Relaxed crystal structures

BaSnN2 (P4/nmm), relaxed in r2SCAN:
{"group": "P4/nmm", "origin": 2, "cell": {"a": 4.109, "c": 8.474}, "sites": [["Ba", "2c", 0.25, 0.25, 0.8488], ["Sn", "2c", 0.25, 0.25, 0.399], ["N", "2b", 0.75, 0.25, 0.5], ["N", "2c", 0.25, 0.25, 0.1601]]}

SrSnN2 (P4/nmm), relaxed in r2SCAN:
{"group": "P4/nmm", "origin": 2, "cell": {"a": 3.982, "c": 8.394}, "sites": [["Sr", "2c", 0.25, 0.25, 0.8599], ["Sn", "2c", 0.25, 0.25, 0.3945], ["N", "2b", 0.75, 0.25, 0.5], ["N", "2c", 0.25, 0.25, 0.1531]]}

La4Sn2NF (Pmn21), relaxed in r2SCAN:
{"group": "Pmn2_1", "cell": {"a": 4.534, "b": 9.741, "c": 10.488}, "sites": [["La", "2a", 0, 0.7974, 0.185], ["La", "2a", 0, 0.282, 0.3135], ["La", "2a", 0, 0.8869, 0.5664], ["La", "2a", 0, 0.3983, 0.9699], ["Sn", "2a", 0, 0.9539, 0.873], ["Sn", "2a", 0, 0.4377, 0.6486], ["N", "2a", 0, 0.2219, 0.1061], ["F", "2a", 0, 0.7086, 0.4049]]}

La4SnBiON (Pmn21), relaxed in r2SCAN:
{"group": "Pmn2_1", "cell": {"a": 4.502, "b": 9.866, "c": 10.617}, "sites": [["La", "2a", 0, 0.7747, 0.191], ["La", "2a", 0, 0.2955, 0.295], ["La", "2a", 0, 0.8844, 0.5508], ["La", "2a", 0, 0.3867, 0.9538], ["Bi", "2a", 0, 0.9415, 0.8678], ["Sn", "2a", 0, 0.4516, 0.6419], ["N", "2a", 0, 0.2167, 0.1], ["O", "2a", 0, 0.7203, 0.3952]]}

Nd4SnBiON (Pmn21), relaxed in SCAN:
{"group": "Pmn2_1", "cell": {"a": 4.326, "b": 9.965, "c": 10.22}, "sites": [["Nd", "2a", 0, 0.8032, 0.195], ["Nd", "2a", 0, 0.2478, 0.3163], ["Nd", "2a", 0, 0.8747, 0.546], ["Nd", "2a", 0, 0.3891, 0.9499], ["Sn", "2a", 0, 0.9751, 0.8484], ["Bi", "2a", 0, 0.4183, 0.6107], ["N", "2a", 0, 0.2276, 0.101], ["O", "2a", 0, 0.7061, 0.3914]]}

La4PbSnNF (Pmn21), relaxed in r2SCAN:
{"group": "Pmn2_1", "cell": {"a": 4.541, "b": 9.77, "c": 10.515}, "sites": [["La", "2a", 0, 0.8019, 0.185], ["La", "2a", 0, 0.2777, 0.312], ["La", "2a", 0, 0.8867, 0.5636], ["La", "2a", 0, 0.397, 0.9674], ["Sn", "2a", 0, 0.9583, 0.868], ["Pb", "2a", 0, 0.4352, 0.6447], ["N", "2a", 0, 0.2216, 0.1041], ["F", "2a", 0, 0.7083, 0.4031]]}

La4Pb3 (I-43d), relaxed in r2SCAN:
{"group": "I-43d", "cell": {"a": 9.929}, "sites": [["La", "16c", 0.0683, 0.0683, 0.0683], ["Pb", "12a", 0.375, 0, 0.25]]}

La8Sn3BiON2F (P21), relaxed in r2SCAN:
{"group": "P2_1", "cell": {"a": 9.054, "b": 10.541, "c": 9.811, "beta": 90.07}, "sites": [["La", "2a", 0.88, 0.197, 0.7976], ["La", "2a", 0.3691, 0.1784, 0.8005], ["La", "2a", 0.8841, 0.3066, 0.2719], ["La", "2a", 0.3678, 0.303, 0.2765], ["La", "2a", 0.8753, 0.5478, 0.8864], ["La", "2a", 0.3751, 0.5562, 0.8829], ["La", "2a", 0.8884, 0.9578, 0.3915], ["La", "2a", 0.3608, 0.9559, 0.3941], ["Sn", "2a", 0.8709, 0.8512, 0.9693], ["Sn", "2a", 0.3776, 0.8666, 0.9479], ["Sn", "2a", 0.8737, 0.6391, 0.4366], ["Bi", "2a", 0.3764, 0.6293, 0.4337], ["N", "2a", 0.8712, 0.1004, 0.2213], ["N", "2a", 0.3783, 0.0972, 0.2239], ["O", "2a", 0.873, 0.3962, 0.7118], ["F", "2a", 0.3783, 0.3952, 0.7046]]}
